Relaxed structures from a DFT study of these cases:
- pentakis(dimethylamido)tantalum adsorbed on a full inhibitor layer of acetylacetone (enol) (bound by Hacac → C5H7O2* + ½ H2; 2.7 per nm²) on bare W(110)
- the reaction Ta(NMe2)5 → Ta(NMe2)4* + NMe2* (Ta(NMe2)5 = pentakis(dimethylamido)tantalum) at a full inhibitor layer of acetylacetone (enol) (bound by Hacac → C5H7O2* + ½ H2; 2.7 per nm²) on bare W(110)
- the reaction [C5H7O2]* + Ta(NMe2)5 → NMe2* + [C5H7O2]Ta(NMe2)4* (Ta(NMe2)5 = pentakis(dimethylamido)tantalum) at a full inhibitor layer of acetylacetone (enol) (bound by Hacac → C5H7O2* + ½ H2; 2.7 per nm²) on bare W(110)
- pentakis(dimethylamido)tantalum adsorbed on a full inhibitor layer of acetylacetone (enol) (bound by Hacac → C5H7O2* + ½ H2; 2.7 per nm²), less one molecule per cell, on bare W(110)
- the reaction Ta(NMe2)5 → Ta(NMe2)4* + NMe2* (Ta(NMe2)5 = pentakis(dimethylamido)tantalum) at a full inhibitor layer of acetylacetone (enol) (bound by Hacac → C5H7O2* + ½ H2; 2.7 per nm²), less one molecule per cell, on bare W(110)
- the reaction [C5H7O2]* + Ta(NMe2)5 → NMe2* + [C5H7O2]Ta(NMe2)4* (Ta(NMe2)5 = pentakis(dimethylamido)tantalum) at a full inhibitor layer of acetylacetone (enol) (bound by Hacac → C5H7O2* + ½ H2; 2.7 per nm²), less one molecule per cell, on bare W(110)

They can include metastable forms and reference structures, such as a clean host or a free molecule. Learned potentials proposed many of the starting structures, and made any amorphous part.

A slab (C25H51N5O6TaW84), relaxed in r2SCAN+rVV10 with the first 42 atoms held:
172
Lattice="12.9382 0 0 -5.9863 11.47 0 0 0 30" pbc="T T F"
W 3.862 0.273 6
W 11.586 0.819 6
W 6.373 1.365 6
W 1.159 1.912 6
W 8.883 2.458 6
W 3.669 3.004 6
W -1.545 3.55 6
W 6.179 4.096 6
W 0.965 4.643 6
W 8.69 5.189 6
W 3.476 5.735 6
W -1.738 6.281 6
W 5.986 6.827 6
W 0.772 7.374 6
W 8.497 7.92 6
W 3.283 8.466 6
W -1.931 9.012 6
W 5.793 9.558 6
W 0.579 10.104 6
W -4.635 10.651 6
W 3.09 11.197 6
W 0 0 8.235
W 7.724 0.546 8.235
W 2.51 1.092 8.235
W 10.235 1.639 8.235
W 5.021 2.185 8.235
W -0.193 2.731 8.235
W 7.531 3.277 8.235
W 2.317 3.823 8.235
W 10.042 4.37 8.235
W 4.828 4.916 8.235
W -0.386 5.462 8.235
W 7.338 6.008 8.235
W 2.124 6.554 8.235
W -3.09 7.101 8.235
W 4.635 7.647 8.235
W -0.579 8.193 8.235
W 7.145 8.739 8.235
W 1.931 9.285 8.235
W -3.283 9.832 8.235
W 4.441 10.378 8.235
W -0.772 10.924 8.235
W 3.644 2.994 10.433
W 8.672 5.198 10.442
W 3.097 11.197 10.445
W 3.838 0.271 10.456
W 11.59 0.834 10.455
W 6.369 1.352 10.502
W 1.141 1.88 10.497
W 8.86 2.47 10.461
W -1.533 3.54 10.519
W 6.161 4.076 10.477
W 0.963 4.643 10.489
W 3.475 5.74 10.472
W -1.748 6.255 10.488
W 5.994 6.833 10.462
W 0.769 7.359 10.476
W 8.504 7.927 10.504
W 3.273 8.447 10.463
W -1.921 8.985 10.453
W 5.781 9.565 10.451
W 0.598 10.107 10.482
W -4.645 10.627 10.522
W 4.423 10.318 12.54
W 2.547 1.091 12.632
W 10.186 1.593 12.649
W 7.547 3.286 12.639
W 2.356 3.79 12.593
W 4.837 4.89 12.577
W 7.313 5.983 12.592
W -0.563 8.123 12.599
W 1.883 9.295 12.644
W -0.816 10.856 12.635
W 7.829 0.555 12.721
W 4.971 2.127 12.735
W 9.96 4.375 12.68
W -0.305 5.473 12.699
W 2.143 6.512 12.734
W -3.124 7.094 12.689
W 4.608 7.657 12.684
W 7.017 8.718 12.729
W -3.168 9.794 12.702
W -0.115 2.785 12.752
W 6.921 11.405 12.825
O 12.037 1.49 14.186
O 7.31 1.959 14.251
O -0.661 4.191 14.341
O -3.549 8.484 14.324
O 1.408 10.693 14.295
O -3.483 11.206 14.261
N 3.526 7.007 14.464
C 5.379 0.564 14.717
C 10.72 1.598 14.717
C 5.938 1.925 14.686
C 10.199 2.95 14.708
C -2.055 4.247 14.67
H 4.204 4.971 14.668
C 8.01 8.551 14.681
C 0.03 10.724 14.661
C -4.827 11.221 14.709
C 7.443 9.912 14.773
H 2.807 8.944 14.985
H 4.423 0.513 15.233
H 9.234 2.992 15.206
C 4.146 5.925 15.233
C 3.248 8.061 15.446
H 0.022 8.711 15.387
H 6.563 9.928 15.412
H 7.847 6.568 15.507
H 4.677 11.086 15.513
H -1.959 6.159 15.646
H 5.145 6.209 15.582
H 1.338 1.661 15.669
H 6.145 3.776 15.726
C -0.322 9.703 15.705
C 10.367 0.631 15.802
C -2.329 5.148 15.839
C 7.68 7.608 15.808
H -1.404 9.659 15.842
C 1.069 0.632 15.927
H 9.283 0.63 15.931
C 5.76 2.769 15.915
H 4.178 8.382 15.943
H 1.642 4.291 15.974
H 9.534 5.206 16.004
H 0.606 6.46 16.019
H 3.523 5.654 16.101
H 6.63 7.718 16.087
H 4.697 2.846 16.163
H 2.564 7.69 16.218
H 0.068 0.634 16.355
H 1.774 0.26 16.683
H 8.307 7.822 16.687
H 0.155 9.946 16.668
H 10.839 0.882 16.763
H 6.296 2.336 16.774
H -1.862 4.753 16.755
C 1.525 4.23 17.067
C 0.566 6.446 17.119
H 0.549 3.765 17.253
H -0.432 6.118 17.419
H 2.308 3.589 17.476
H 0.706 7.472 17.472
H 2.711 9.736 17.581
N 1.582 5.556 17.664
H 5.443 5.91 17.771
H 5.141 9.076 17.963
H 5.72 4.196 18.067
C 5.513 5.153 18.555
H 1.497 9.009 18.646
C 2.545 9.307 18.578
N 3.431 8.18 18.828
C 4.817 8.617 18.907
Ta 2.804 6.311 18.987
H 5.484 7.782 19.122
H 6.364 5.405 19.201
N 4.277 5.079 19.329
H 2.712 10.098 19.321
H 4.942 9.366 19.699
H 4.439 3.034 19.81
H -0.028 5.39 19.84
C 4.313 4.003 20.307
N 1.703 6.283 20.62
C 0.34 5.81 20.775
H 3.388 3.982 20.883
H 5.155 4.136 20.999
H -0.329 6.626 21.08
H 0.283 5.033 21.549
H 3.248 7.209 21.708
C 2.223 6.859 21.849
H 1.615 7.713 22.178
H 2.227 6.117 22.659

A slab (C15H21O6W84), relaxed in r2SCAN+rVV10 with the first 42 atoms held:
126
Lattice="12.9382 0 0 -5.9863 11.47 0 0 0 25" pbc="T T F"
W 3.862 0.273 6
W 11.586 0.819 6
W 6.373 1.365 6
W 1.159 1.912 6
W 8.883 2.458 6
W 3.669 3.004 6
W -1.545 3.55 6
W 6.179 4.096 6
W 0.965 4.643 6
W 8.69 5.189 6
W 3.476 5.735 6
W -1.738 6.281 6
W 5.986 6.827 6
W 0.772 7.374 6
W 8.497 7.92 6
W 3.283 8.466 6
W -1.931 9.012 6
W 5.793 9.558 6
W 0.579 10.104 6
W -4.635 10.651 6
W 3.09 11.197 6
W 0 0 8.235
W 7.724 0.546 8.235
W 2.51 1.092 8.235
W 10.235 1.639 8.235
W 5.021 2.185 8.235
W -0.193 2.731 8.235
W 7.531 3.277 8.235
W 2.317 3.823 8.235
W 10.042 4.37 8.235
W 4.828 4.916 8.235
W -0.386 5.462 8.235
W 7.338 6.008 8.235
W 2.124 6.554 8.235
W -3.09 7.101 8.235
W 4.635 7.647 8.235
W -0.579 8.193 8.235
W 7.145 8.739 8.235
W 1.931 9.285 8.235
W -3.283 9.832 8.235
W 4.441 10.378 8.235
W -0.772 10.924 8.235
W 11.591 0.828 10.447
W 3.648 2.996 10.445
W 8.668 5.197 10.444
W 3.842 0.273 10.464
W 6.373 1.351 10.505
W 1.145 1.878 10.496
W 8.861 2.468 10.462
W -1.537 3.537 10.515
W 6.16 4.08 10.483
W 0.959 4.631 10.476
W 3.474 5.729 10.461
W -1.749 6.258 10.481
W 5.987 6.827 10.47
W 0.775 7.367 10.469
W 8.504 7.926 10.511
W 3.278 8.452 10.452
W -1.918 8.988 10.454
W 5.782 9.567 10.451
W 0.602 10.11 10.485
W -4.643 10.624 10.526
W 3.096 11.196 10.459
W 4.426 10.307 12.546
W 2.55 1.096 12.631
W 7.544 3.289 12.641
W 2.363 3.802 12.6
W 4.829 4.932 12.626
W 7.297 5.968 12.619
W 2.113 6.528 12.622
W 4.597 7.625 12.624
W -0.569 8.129 12.59
W -0.808 10.858 12.641
W 7.835 0.547 12.723
W 10.203 1.596 12.665
W 4.977 2.139 12.741
W -0.118 2.788 12.73
W 9.963 4.383 12.677
W -0.328 5.466 12.675
W -3.129 7.093 12.691
W 7.015 8.721 12.721
W 1.92 9.249 12.702
W -3.159 9.801 12.707
W 6.906 11.401 12.819
O 11.976 1.5 14.131
O 7.301 1.955 14.234
O -3.511 11.211 14.249
O -0.624 4.185 14.302
O -3.566 8.484 14.303
O 1.372 10.669 14.26
C 5.379 0.566 14.741
C 10.685 1.646 14.736
C 5.935 1.927 14.699
C 10.213 3.019 14.734
C -1.995 4.282 14.686
C 7.996 8.551 14.677
C 0.008 10.721 14.683
C -4.854 11.218 14.711
C 7.432 9.906 14.785
H 9.257 3.097 15.247
H 4.424 0.522 15.259
H 7.889 6.549 15.438
H 0.007 8.7 15.402
H 6.547 9.915 15.415
H 4.629 11.138 15.537
H -1.779 6.216 15.595
H 1.291 1.673 15.657
H 6.096 3.81 15.698
C -0.327 9.694 15.724
C 10.348 0.688 15.83
C -2.159 5.223 15.848
C 7.649 7.568 15.761
C 1.031 0.643 15.917
C 5.76 2.793 15.914
H -1.406 9.656 15.883
H 9.269 0.707 15.991
H 6.583 7.606 15.983
H 9.725 5.314 16.112
H 4.704 2.839 16.187
H 0.029 0.637 16.338
H 1.729 0.286 16.682
H -1.61 4.848 16.721
H 8.218 7.785 16.674
H 0.168 9.926 16.676
H 10.846 0.938 16.774
H 6.327 2.398 16.767
